Relaxed structures from a DFT study of Ag on Zn's site at the inversion domain boundary of the type IDB* on (10-10) in ZnO (P63mc)

They can include metastable forms and reference structures, such as a clean host or a free molecule. Learned potentials proposed many of the starting structures, and made any amorphous part.

A guest at one site (AgO144Zn143, charge -1), relaxed in r2SCAN:
288
Lattice="9.7068 0 0 0 10.4233 0 0 0 33.7427" pbc="T T T"
O 3.241 8.434 0.847
O 9.702 8.434 0.847
Zn 3.248 10.419 0.841
Zn 9.695 10.419 0.841
O 3.266 3.246 0.85
O 6.471 3.217 0.859
O 9.677 3.246 0.851
Zn 3.253 5.209 0.862
Zn 6.471 5.193 0.878
Zn 9.69 5.209 0.862
O 6.471 8.432 0.859
Zn 6.471 10.411 0.866
O 1.618 0.76 1.478
O 4.859 0.611 1.789
O 8.084 0.611 1.789
Zn 4.852 2.589 1.811
Zn 8.09 2.589 1.811
Zn 1.618 2.657 1.808
O 1.618 5.793 1.756
O 4.862 5.843 1.8
O 8.081 5.843 1.8
Zn 1.618 7.791 1.772
Zn 4.849 7.82 1.81
Zn 8.094 7.82 1.81
Ag 1.617 10.325 3.597
O 4.872 3.235 3.662
O 8.071 3.235 3.662
O 1.618 3.284 3.672
Zn 4.868 5.2 3.672
Zn 8.074 5.2 3.672
Zn 1.618 5.295 3.677
O 1.618 8.042 3.679
O 4.856 8.432 3.674
O 8.086 8.432 3.674
Zn 4.839 10.42 3.675
Zn 8.104 10.42 3.675
O 6.471 0.596 4.607
Zn 0.009 2.633 4.603
Zn 3.227 2.633 4.603
Zn 6.471 2.56 4.595
O 3.272 5.78 4.641
O 6.471 5.837 4.623
O 9.671 5.78 4.641
Zn 3.267 7.773 4.627
Zn 6.471 7.812 4.606
Zn 9.676 7.773 4.627
O 3.429 0.726 4.748
O 9.512 0.726 4.748
O 0.002 3.227 6.518
O 3.234 3.227 6.518
O 6.471 3.204 6.481
Zn 3.24 5.194 6.51
Zn 6.471 5.184 6.483
Zn 9.703 5.194 6.51
O 3.245 8.427 6.496
O 6.471 8.432 6.485
O 9.698 8.427 6.496
Zn 3.245 10.414 6.504
Zn 6.471 10.421 6.474
Zn 9.698 10.414 6.504
O 1.618 0.565 7.439
Zn 1.618 2.592 7.388
Zn 4.852 2.58 7.379
Zn 8.09 2.58 7.379
O 1.618 5.812 7.417
O 4.865 5.802 7.42
O 8.077 5.802 7.42
Zn 1.618 7.837 7.383
Zn 4.862 7.83 7.396
Zn 8.081 7.83 7.396
O 4.876 0.562 7.46
O 8.067 0.562 7.46
Zn 1.618 0.618 9.387
Zn 4.862 0.623 9.398
Zn 8.081 0.623 9.398
O 1.618 2.646 9.379
O 4.855 2.655 9.373
O 8.088 2.655 9.373
Zn 1.618 5.84 9.369
Zn 4.857 5.83 9.372
Zn 8.086 5.83 9.372
O 1.618 7.87 9.371
O 4.856 7.861 9.379
O 8.087 7.861 9.379
O 3.237 0.026 10.314
O 6.471 0.022 10.333
O 9.706 0.026 10.314
Zn 0 3.258 10.262
Zn 3.236 3.258 10.262
Zn 6.471 3.257 10.266
O 0.001 5.24 10.296
O 3.234 5.24 10.296
O 6.471 5.238 10.305
Zn -0.001 8.471 10.268
Zn 3.237 8.471 10.268
Zn 6.471 8.468 10.276
Zn 0 0.674 12.164
Zn 3.236 0.674 12.164
Zn 6.471 0.675 12.177
O 0 2.648 12.161
O 3.236 2.648 12.161
O 6.471 2.648 12.165
Zn 0 5.882 12.152
Zn 3.236 5.882 12.152
Zn 6.471 5.882 12.158
O 0 7.856 12.162
O 3.236 7.856 12.162
O 6.471 7.855 12.169
O 1.618 0.042 13.1
O 4.85 0.041 13.105
O 8.092 0.041 13.105
Zn 1.618 3.276 13.075
Zn 4.852 3.276 13.077
Zn 8.09 3.276 13.077
O 1.618 5.254 13.092
O 4.852 5.254 13.094
O 8.091 5.254 13.094
Zn 1.618 8.487 13.076
Zn 4.852 8.487 13.078
Zn 8.091 8.487 13.078
Zn 1.618 5.886 14.949
Zn 1.618 0.675 14.955
Zn 4.852 0.675 14.959
Zn 8.09 0.675 14.959
O 1.618 2.652 14.956
O 4.853 2.652 14.958
O 8.089 2.652 14.958
Zn 4.853 5.886 14.951
Zn 8.09 5.886 14.951
O 1.618 7.863 14.956
O 4.853 7.863 14.959
O 8.09 7.863 14.959
O 0.002 0.046 15.894
O 3.234 0.046 15.894
O 6.471 0.046 15.894
Zn 0.001 3.281 15.879
Zn 3.235 3.281 15.879
Zn 6.471 3.281 15.88
O 0.001 5.258 15.889
O 3.235 5.258 15.889
O 6.471 5.258 15.889
Zn 0.001 8.492 15.879
Zn 3.235 8.492 15.879
Zn 6.471 8.492 15.879
Zn 0.001 0.675 17.754
Zn 3.236 0.675 17.754
Zn 6.471 0.674 17.754
O 0 2.652 17.753
O 3.236 2.652 17.753
O 6.471 2.652 17.753
Zn 0 5.886 17.751
Zn 3.236 5.886 17.751
Zn 6.471 5.886 17.751
O 0 7.863 17.753
O 3.236 7.863 17.753
O 6.471 7.863 17.753
O 1.618 0.044 18.687
O 4.853 0.045 18.686
O 8.089 0.045 18.686
Zn 1.618 3.28 18.679
Zn 4.854 3.28 18.679
Zn 8.089 3.28 18.679
O 1.618 5.257 18.685
O 4.854 5.257 18.685
O 8.089 5.257 18.685
Zn 1.618 8.491 18.679
Zn 4.854 8.491 18.679
Zn 8.089 8.491 18.679
O 1.618 2.646 20.547
O 4.854 2.646 20.547
O 8.089 2.646 20.547
O 1.618 7.857 20.546
O 4.854 7.857 20.546
O 8.089 7.857 20.546
Zn 1.618 0.668 20.554
Zn 4.854 0.668 20.554
Zn 8.089 0.668 20.554
Zn 1.618 5.879 20.554
Zn 4.854 5.879 20.554
Zn 8.089 5.879 20.554
O 0.001 0.037 21.479
O 3.236 0.037 21.479
O 6.471 0.037 21.479
Zn 0 3.275 21.473
Zn 3.236 3.275 21.473
Zn 6.471 3.275 21.473
O 0 5.249 21.48
O 3.236 5.249 21.48
O 6.471 5.249 21.48
Zn 0 8.486 21.472
Zn 3.236 8.486 21.472
Zn 6.471 8.487 21.472
O 0.001 2.629 23.337
O 3.235 2.629 23.337
O 6.471 2.629 23.338
O 0.001 7.839 23.335
O 3.235 7.839 23.335
O 6.471 7.839 23.335
Zn 0.001 0.649 23.361
Zn 3.235 0.649 23.361
Zn 6.471 0.648 23.362
Zn 0.001 5.859 23.363
Zn 3.235 5.859 23.363
Zn 6.471 5.858 23.364
Zn 4.853 8.434 24.25
Zn 8.09 8.434 24.25
O 1.618 0.04 24.263
O 4.853 0.039 24.259
O 8.09 0.039 24.259
Zn 1.618 3.223 24.256
Zn 4.853 3.223 24.254
Zn 8.09 3.223 24.254
O 1.618 5.253 24.267
O 4.853 5.253 24.266
O 8.09 5.253 24.266
Zn 1.618 8.434 24.253
O 1.618 3.176 26.216
O 4.852 3.176 26.214
O 8.091 3.176 26.214
Zn 1.618 5.204 26.243
Zn 4.851 5.203 26.241
Zn 8.091 5.203 26.241
O 1.618 8.387 26.213
O 4.852 8.387 26.21
O 8.091 8.387 26.21
Zn 1.618 10.416 26.238
Zn 4.85 10.416 26.233
Zn 8.093 10.416 26.233
O 0.001 0.594 27.135
O 3.235 0.594 27.135
O 6.471 0.595 27.12
Zn 0.001 2.574 27.138
Zn 3.235 2.574 27.138
Zn 6.471 2.574 27.132
O 0.001 5.806 27.143
O 3.235 5.806 27.143
O 6.471 5.804 27.137
Zn 0.001 7.785 27.133
Zn 3.236 7.785 27.133
Zn 6.471 7.783 27.124
O 0.002 3.198 29.002
O 3.234 3.198 29.002
O 6.471 3.197 28.996
Zn 0.002 5.171 29.026
Zn 3.234 5.171 29.026
Zn 6.471 5.169 29.019
O 0 8.409 28.998
O 3.236 8.409 28.998
O 6.471 8.405 28.989
Zn 0.002 10.384 29.019
Zn 3.234 10.384 29.019
Zn 6.472 10.379 28.996
O 1.618 0.598 29.923
O 4.862 0.597 29.906
O 8.081 0.597 29.906
Zn 4.854 2.574 29.945
Zn 8.089 2.574 29.945
O 1.618 5.809 29.936
O 4.856 5.805 29.929
O 8.087 5.805 29.929
Zn 1.618 7.787 29.944
Zn 4.856 7.781 29.936
Zn 8.087 7.781 29.936
Zn 1.618 2.574 29.954
O 1.618 3.209 31.808
O 4.855 3.209 31.795
O 8.088 3.209 31.796
Zn 1.618 5.185 31.824
Zn 4.855 5.183 31.814
Zn 8.088 5.183 31.814
O 1.618 8.429 31.794
O 4.864 8.414 31.788
O 8.079 8.414 31.788
Zn 1.618 10.412 31.82
Zn 4.873 10.392 31.786
Zn 8.07 10.392 31.786
O 3.266 0.605 32.675
O 6.471 0.608 32.724
O 9.677 0.605 32.675
Zn 6.471 2.587 32.748
O 3.241 5.831 32.72
O 6.472 5.814 32.736
O 9.702 5.831 32.72
Zn 3.239 7.807 32.735
Zn 9.704 7.807 32.735
Zn -0.001 2.574 32.759
Zn 3.237 2.574 32.759
Zn 6.471 7.791 32.752

A guest at one site (AgO144Zn143, charge -1), relaxed in r2SCAN:
288
Lattice="9.7068 0 0 0 10.4233 0 0 0 33.7427" pbc="T T T"
O 3.43 3.35 0.738
O 9.513 3.349 0.739
O 3.272 8.407 0.844
O 9.67 8.407 0.845
Zn 6.471 0.019 0.871
O 6.471 3.22 0.877
Zn 6.471 5.187 0.883
Zn 0.008 5.259 0.875
Zn 3.228 5.26 0.875
O 6.471 8.464 0.863
Zn 3.265 10.403 0.852
Zn 9.677 10.403 0.852
O 1.618 0.235 1.809
O 4.856 0.629 1.811
O 8.086 0.629 1.811
Zn 4.839 2.616 1.81
Zn 8.103 2.616 1.81
O 1.618 5.904 1.814
O 4.872 5.856 1.823
O 8.071 5.856 1.822
Zn 4.868 7.82 1.812
Zn 8.074 7.82 1.812
Zn 1.618 7.915 1.809
Ag 1.619 2.517 1.885
Zn 4.849 0.011 3.675
Zn 8.093 0.01 3.675
O 4.858 3.224 3.698
O 8.084 3.224 3.698
Zn 4.852 5.203 3.672
Zn 8.09 5.203 3.672
Zn 1.618 5.267 3.676
O 1.618 8.407 3.73
O 4.862 8.456 3.685
O 8.08 8.456 3.685
Zn 1.618 10.404 3.716
O 1.617 3.369 4.009
O 3.242 0.619 4.639
O 6.471 0.618 4.626
O 9.7 0.619 4.639
Zn 3.247 2.6 4.638
Zn 6.471 2.593 4.613
Zn 9.694 2.6 4.638
O 6.471 5.826 4.624
O 3.265 5.853 4.632
O 9.677 5.853 4.632
Zn 3.253 7.814 4.615
Zn 6.471 7.799 4.599
Zn 9.689 7.814 4.615
O 6.471 3.215 6.501
Zn 3.237 5.183 6.473
Zn 6.471 5.196 6.484
Zn 9.705 5.183 6.473
O 3.24 8.438 6.504
O 6.471 8.423 6.487
O 9.702 8.438 6.504
Zn 3.24 10.416 6.502
Zn 6.471 10.401 6.485
Zn 9.702 10.416 6.502
O 3.265 3.213 6.552
O 9.677 3.213 6.552
O 1.618 0.589 7.417
O 4.863 0.573 7.428
O 8.079 0.573 7.428
Zn 1.618 2.622 7.387
Zn 4.873 2.604 7.421
Zn 8.069 2.604 7.421
O 1.618 5.793 7.402
O 4.854 5.794 7.414
O 8.088 5.794 7.414
Zn 1.618 7.816 7.378
Zn 4.855 7.817 7.389
Zn 8.087 7.817 7.389
Zn 1.618 0.619 9.371
Zn 4.855 0.603 9.382
Zn 8.086 0.603 9.383
O 1.618 2.644 9.379
O 4.861 2.631 9.399
O 8.081 2.631 9.399
Zn 1.618 5.819 9.356
Zn 4.853 5.822 9.366
Zn 8.089 5.823 9.366
O 1.618 7.85 9.364
O 4.854 7.854 9.372
O 8.088 7.854 9.372
O 0.004 0.014 10.298
O 3.231 0.014 10.298
O 6.471 0.009 10.309
Zn 0 3.248 10.269
Zn 3.235 3.248 10.269
Zn 6.471 3.251 10.29
O 0.001 5.229 10.291
O 3.234 5.229 10.291
O 6.471 5.231 10.297
Zn 0.003 8.457 10.262
Zn 3.232 8.457 10.262
Zn 6.471 8.453 10.27
Zn 0.001 5.873 12.148
Zn 3.234 5.873 12.148
Zn 0.001 0.661 12.153
Zn 3.234 0.661 12.153
Zn 6.471 0.661 12.161
O 0 2.635 12.161
O 3.235 2.635 12.161
O 6.471 2.634 12.176
Zn 6.471 5.872 12.155
O 0 7.847 12.154
O 3.235 7.847 12.154
O 6.471 7.845 12.162
O 1.618 0.031 13.09
O 4.851 0.031 13.091
O 8.091 0.031 13.091
Zn 1.618 3.266 13.076
Zn 4.849 3.266 13.081
Zn 8.093 3.266 13.081
O 1.618 5.244 13.086
O 4.851 5.244 13.087
O 8.091 5.244 13.087
Zn 1.618 8.477 13.072
Zn 4.851 8.476 13.074
Zn 8.091 8.476 13.074
Zn 1.618 0.665 14.948
Zn 1.618 5.877 14.946
Zn 4.852 5.877 14.947
Zn 8.089 5.877 14.947
Zn 4.852 0.665 14.95
Zn 8.09 0.665 14.95
O 1.618 2.642 14.954
O 4.852 2.642 14.957
O 8.09 2.642 14.957
O 1.618 7.854 14.95
O 4.853 7.854 14.952
O 8.089 7.854 14.952
O 0.001 0.037 15.885
O 3.235 0.037 15.885
O 6.471 0.037 15.884
Zn 0.001 3.272 15.879
Zn 3.234 3.272 15.879
Zn 6.471 3.272 15.878
O 0 5.25 15.883
O 3.235 5.25 15.883
O 6.471 5.25 15.883
Zn 0 8.483 15.876
Zn 3.235 8.483 15.876
Zn 6.471 8.483 15.875
Zn 0 0.666 17.749
Zn 3.235 0.666 17.749
Zn 6.471 0.666 17.749
O 0 2.644 17.748
O 3.235 2.644 17.748
O 6.471 2.644 17.748
Zn 0 5.878 17.748
Zn 3.235 5.878 17.748
Zn 6.471 5.878 17.747
O 0 7.856 17.746
O 3.235 7.856 17.746
O 6.471 7.856 17.746
O 1.618 0.037 18.68
O 4.853 0.037 18.68
O 8.089 0.037 18.68
Zn 1.618 3.273 18.676
Zn 4.853 3.272 18.676
Zn 8.089 3.272 18.676
O 1.618 5.25 18.679
O 4.853 5.25 18.679
O 8.089 5.25 18.679
Zn 1.618 8.484 18.676
Zn 4.853 8.484 18.676
Zn 8.089 8.484 18.676
O 1.618 2.639 20.54
O 4.853 2.639 20.54
O 8.089 2.639 20.54
O 1.618 7.851 20.541
O 4.853 7.851 20.541
O 8.089 7.851 20.541
Zn 1.618 0.661 20.551
Zn 4.853 0.661 20.551
Zn 8.089 0.661 20.551
Zn 1.618 5.874 20.55
Zn 4.853 5.874 20.55
Zn 8.089 5.874 20.55
O 0 0.032 21.474
O 3.235 0.032 21.474
O 6.471 0.032 21.474
Zn 0 3.27 21.467
Zn 3.235 3.27 21.468
Zn 6.471 3.27 21.467
O 0 5.244 21.474
O 3.235 5.244 21.474
O 6.471 5.244 21.473
Zn 0 8.481 21.47
Zn 3.235 8.481 21.47
Zn 6.471 8.481 21.47
O 0.001 2.623 23.328
O 3.234 2.623 23.328
O 6.471 2.623 23.328
O 0.001 7.836 23.331
O 3.235 7.836 23.331
O 6.471 7.836 23.331
Zn 0.001 0.643 23.36
Zn 3.235 0.643 23.36
Zn 6.471 0.643 23.36
Zn 0.001 5.856 23.36
Zn 3.235 5.856 23.36
Zn 6.471 5.856 23.359
Zn 1.618 3.221 24.248
Zn 4.852 3.221 24.243
Zn 8.09 3.221 24.243
O 1.618 0.036 24.26
O 4.853 0.036 24.258
O 8.089 0.036 24.258
O 1.618 5.25 24.261
O 4.853 5.25 24.258
O 8.089 5.25 24.258
Zn 1.618 8.429 24.253
Zn 4.853 8.43 24.251
Zn 8.089 8.43 24.251
O 1.618 3.174 26.204
O 4.85 3.173 26.198
O 8.092 3.173 26.198
Zn 1.618 5.201 26.241
Zn 4.853 5.2 26.237
Zn 8.089 5.2 26.237
O 1.618 8.385 26.211
O 4.852 8.385 26.208
O 8.09 8.385 26.208
Zn 1.618 10.412 26.238
Zn 4.851 10.412 26.236
Zn 8.091 10.412 26.236
O 0 0.593 27.134
O 3.235 0.593 27.134
O 6.471 0.592 27.126
Zn 0 2.573 27.126
Zn 3.235 2.573 27.126
Zn 6.471 2.571 27.112
O 3.236 5.805 27.135
O 6.471 5.805 27.132
O 9.706 5.805 27.135
Zn 0 7.784 27.136
Zn 3.236 7.784 27.136
Zn 6.471 7.783 27.129
O 0 3.205 28.983
O 3.236 3.205 28.983
O 6.471 3.206 28.964
Zn 3.239 5.179 29.026
Zn 6.471 5.178 29.022
Zn 9.703 5.179 29.026
O 3.236 8.414 28.997
O 6.471 8.413 28.989
O 9.706 8.414 28.997
Zn 0.001 10.388 29.021
Zn 3.234 10.388 29.021
Zn 6.471 10.385 29.012
O 1.618 0.606 29.926
O 4.856 0.602 29.918
O 8.086 0.602 29.918
Zn 1.618 2.585 29.931
Zn 4.861 2.583 29.919
Zn 8.081 2.583 29.92
O 1.618 5.817 29.925
O 4.856 5.817 29.932
O 8.086 5.817 29.932
Zn 1.618 7.793 29.946
Zn 4.856 7.793 29.945
Zn 8.086 7.793 29.945
Zn 1.618 0.006 31.821
Zn 4.862 -0.001 31.808
Zn 8.08 -0.001 31.808
O 1.618 3.217 31.777
O 4.876 3.219 31.755
O 8.067 3.219 31.755
Zn 1.618 5.193 31.818
Zn 4.852 5.188 31.826
Zn 8.091 5.188 31.826
O 4.865 8.445 31.79
O 8.077 8.445 31.79
O 1.618 8.452 31.791
O 3.244 0.625 32.726
O 6.471 0.633 32.736
O 9.698 0.626 32.726
Zn 3.245 2.613 32.731
Zn 9.697 2.613 32.731
O 6.471 5.832 32.745
O 0.002 5.853 32.709
O 3.233 5.853 32.709
Zn 3.239 7.818 32.727
Zn 9.703 7.818 32.728
Zn 6.471 2.622 32.758
Zn 6.471 7.81 32.754

A guest at one site (AgO144Zn143, charge -1), relaxed in r2SCAN:
288
Lattice="9.7068 0 0 0 10.4233 0 0 0 33.7427" pbc="T T T"
Ag 0 10.334 0.795
Zn 3.221 0.009 0.872
Zn 6.486 0.009 0.872
O 3.254 3.248 0.86
O 6.453 3.248 0.86
O 0 3.296 0.87
Zn 3.251 5.212 0.869
Zn 6.457 5.212 0.87
Zn 0 5.308 0.874
O 0 8.052 0.875
O 3.239 8.445 0.872
O 6.469 8.445 0.872
O 4.854 0.611 1.807
Zn 1.61 2.649 1.807
Zn 4.854 2.577 1.799
Zn 8.097 2.649 1.807
O 1.655 5.797 1.839
O 8.053 5.797 1.839
O 4.854 5.854 1.821
Zn 1.648 7.793 1.83
Zn 4.854 7.832 1.811
Zn 8.059 7.793 1.83
O 1.812 0.739 1.946
O 7.895 0.74 1.946
Zn 1.628 0.001 3.696
Zn 4.854 0.01 3.668
Zn 8.08 0.001 3.696
O 1.615 3.24 3.717
O 4.854 3.219 3.68
O 8.092 3.241 3.717
Zn 1.622 5.206 3.699
Zn 4.854 5.197 3.673
Zn 8.086 5.206 3.7
O 1.627 8.436 3.7
O 4.854 8.443 3.689
O 8.08 8.436 3.7
O 0 0.603 4.648
Zn 0 2.576 4.602
Zn 3.234 2.57 4.594
Zn 6.473 2.57 4.594
O 0 5.837 4.635
O 3.248 5.829 4.635
O 6.46 5.829 4.635
Zn 0 7.811 4.598
Zn 3.245 7.804 4.611
Zn 6.463 7.804 4.611
O 3.258 0.604 4.67
O 6.449 0.604 4.67
O 0 3.206 6.498
O 3.239 3.205 6.491
O 6.468 3.205 6.491
Zn 0 5.183 6.487
Zn 3.239 5.182 6.489
Zn 6.468 5.182 6.489
O 0 8.419 6.495
O 3.238 8.414 6.502
O 6.469 8.414 6.502
Zn 0 10.399 6.501
Zn 3.243 10.395 6.512
Zn 6.464 10.395 6.512
O 1.618 0.571 7.429
O 4.854 0.57 7.448
O 8.089 0.571 7.429
Zn 1.621 2.598 7.384
Zn 4.854 2.594 7.388
Zn 8.086 2.598 7.384
O 1.619 5.782 7.415
O 4.854 5.78 7.423
O 8.088 5.782 7.415
Zn 1.617 7.809 7.386
Zn 4.854 7.806 7.395
Zn 8.091 7.809 7.386
Zn 1.618 0.617 9.38
Zn 4.854 0.619 9.395
Zn 8.089 0.617 9.38
O 1.619 2.646 9.369
O 4.854 2.649 9.374
O 8.089 2.646 9.369
Zn 1.618 5.823 9.37
Zn 4.854 5.821 9.377
Zn 8.089 5.823 9.37
O 1.618 7.853 9.369
O 4.854 7.851 9.376
O 8.09 7.853 9.369
O 0 0.018 10.302
O 3.233 0.017 10.307
O 6.475 0.017 10.307
Zn 0 3.25 10.263
Zn 3.235 3.251 10.268
Zn 6.473 3.251 10.268
O 0 5.231 10.295
O 3.234 5.231 10.299
O 6.474 5.231 10.299
Zn 0 8.461 10.264
Zn 3.234 8.461 10.266
Zn 6.473 8.461 10.266
Zn 0 0.665 12.158
Zn 3.235 0.665 12.162
Zn 6.473 0.665 12.162
O 0 2.639 12.155
O 3.236 2.638 12.158
O 6.472 2.638 12.158
Zn 0 5.876 12.153
Zn 3.235 5.876 12.156
Zn 6.472 5.876 12.156
O 0 7.85 12.155
O 3.235 7.85 12.157
O 6.472 7.85 12.157
O 1.617 0.034 13.092
O 4.854 0.034 13.092
O 8.091 0.034 13.092
Zn 1.617 3.268 13.075
Zn 4.854 3.269 13.076
Zn 8.09 3.268 13.075
O 1.617 5.246 13.089
O 4.854 5.246 13.088
O 8.09 5.246 13.089
Zn 1.617 8.479 13.075
Zn 4.854 8.479 13.075
Zn 8.09 8.479 13.075
Zn 1.618 5.879 14.949
Zn 4.854 5.879 14.95
Zn 8.09 5.879 14.949
Zn 1.618 0.668 14.952
Zn 4.854 0.667 14.952
Zn 8.09 0.668 14.952
O 1.618 2.645 14.951
O 4.854 2.645 14.952
O 8.089 2.645 14.951
O 1.618 7.856 14.951
O 4.854 7.856 14.951
O 8.089 7.856 14.951
O 0 0.039 15.884
O 3.236 0.039 15.884
O 6.472 0.039 15.884
Zn 0 3.274 15.878
Zn 3.236 3.273 15.878
Zn 6.472 3.273 15.878
O 0 5.251 15.884
O 3.236 5.251 15.884
O 6.472 5.251 15.884
Zn 0 8.485 15.877
Zn 3.236 8.484 15.877
Zn 6.472 8.484 15.877
Zn 0 0.667 17.749
Zn 3.236 0.667 17.75
Zn 6.472 0.667 17.75
O 0 2.645 17.746
O 3.236 2.645 17.747
O 6.472 2.645 17.747
Zn 0 5.878 17.749
Zn 3.236 5.878 17.75
Zn 6.472 5.878 17.75
O 0 7.856 17.745
O 3.236 7.856 17.745
O 6.472 7.856 17.746
O 1.618 0.037 18.677
O 4.854 0.037 18.677
O 8.09 0.037 18.677
Zn 1.618 3.273 18.678
Zn 4.854 3.272 18.678
Zn 8.089 3.273 18.678
O 1.618 5.249 18.679
O 4.854 5.249 18.679
O 8.089 5.249 18.679
Zn 1.618 8.484 18.676
Zn 4.854 8.484 18.676
Zn 8.09 8.484 18.676
Zn 1.617 0.661 20.549
Zn 8.091 0.661 20.549
O 1.617 2.639 20.541
O 4.854 2.639 20.542
O 8.09 2.639 20.541
O 1.617 7.85 20.539
O 4.854 7.85 20.54
O 8.09 7.85 20.539
Zn 4.854 0.661 20.55
Zn 1.618 5.872 20.552
Zn 4.854 5.872 20.552
Zn 8.09 5.872 20.552
O 0 0.031 21.471
O 3.235 0.03 21.468
O 6.473 0.03 21.468
Zn 0 3.269 21.474
Zn 3.235 3.268 21.472
Zn 6.472 3.268 21.472
O 0 5.242 21.475
O 3.235 5.242 21.473
O 6.472 5.242 21.473
Zn 0 8.48 21.471
Zn 3.235 8.48 21.469
Zn 6.473 8.48 21.469
O 0 2.623 23.334
O 3.234 2.623 23.333
O 6.473 2.623 23.333
O 0 7.833 23.331
O 3.233 7.831 23.327
O 6.475 7.831 23.327
Zn 0 0.643 23.358
Zn 3.232 0.643 23.354
Zn 6.475 0.643 23.354
Zn 0 5.853 23.362
Zn 3.234 5.851 23.36
Zn 6.474 5.851 23.36
O 4.854 0.029 24.237
Zn 4.854 8.424 24.241
O 1.618 0.034 24.253
O 8.09 0.034 24.253
Zn 1.617 3.217 24.258
Zn 4.854 3.217 24.252
Zn 8.09 3.217 24.258
O 1.617 5.247 24.262
O 4.854 5.247 24.256
O 8.09 5.247 24.262
Zn 1.618 8.429 24.252
Zn 8.09 8.429 24.252
O 1.616 3.179 26.215
O 4.854 3.178 26.208
O 8.091 3.179 26.215
Zn 1.616 5.204 26.242
Zn 4.854 5.202 26.235
Zn 8.091 5.204 26.242
O 1.618 8.389 26.208
O 4.854 8.386 26.198
O 8.089 8.389 26.208
Zn 1.616 10.418 26.234
Zn 4.854 10.416 26.211
Zn 8.092 10.418 26.234
O 0 0.601 27.124
O 3.244 0.6 27.107
O 6.464 0.6 27.107
Zn 0 2.579 27.147
Zn 3.236 2.578 27.137
Zn 6.471 2.578 27.137
O 0 5.812 27.139
O 3.238 5.808 27.131
O 6.47 5.808 27.131
Zn 0 7.792 27.136
Zn 3.239 7.786 27.126
Zn 6.469 7.786 27.126
O 0 3.21 29.007
O 3.237 3.21 28.995
O 6.47 3.21 28.995
Zn 0 5.182 29.029
Zn 3.237 5.18 29.019
Zn 6.47 5.18 29.019
O 0 8.429 28.993
O 3.246 8.415 28.986
O 6.461 8.415 28.986
Zn 0 10.41 29.025
Zn 3.255 10.389 28.99
Zn 6.453 10.389 28.99
O 1.648 0.608 29.872
O 4.854 0.611 29.922
O 8.06 0.608 29.872
Zn 4.854 2.59 29.946
O 1.623 5.834 29.918
O 4.854 5.817 29.935
O 8.084 5.834 29.918
Zn 1.622 7.811 29.931
Zn 4.854 7.794 29.948
Zn 8.086 7.811 29.931
Zn 1.619 2.577 29.957
Zn 8.088 2.577 29.957
Zn 1.631 0.002 31.782
Zn 8.077 0.002 31.783
O 4.854 3.224 31.8
O 1.648 3.252 31.791
O 8.06 3.252 31.792
Zn 1.635 5.215 31.804
Zn 4.854 5.199 31.82
Zn 8.072 5.215 31.804
O 1.624 8.441 31.786
O 4.854 8.439 31.799
O 8.084 8.441 31.786
Zn 4.854 10.417 31.807
O 0 0.767 32.419
O 3.241 0.62 32.729
O 6.466 0.62 32.729
O 0 5.802 32.696
O 3.244 5.852 32.741
O 6.463 5.852 32.741
Zn 0 7.799 32.712
Zn 3.235 2.599 32.753
Zn 6.473 2.599 32.753
Zn 0 2.665 32.751
Zn 3.232 7.829 32.751
Zn 6.476 7.829 32.752
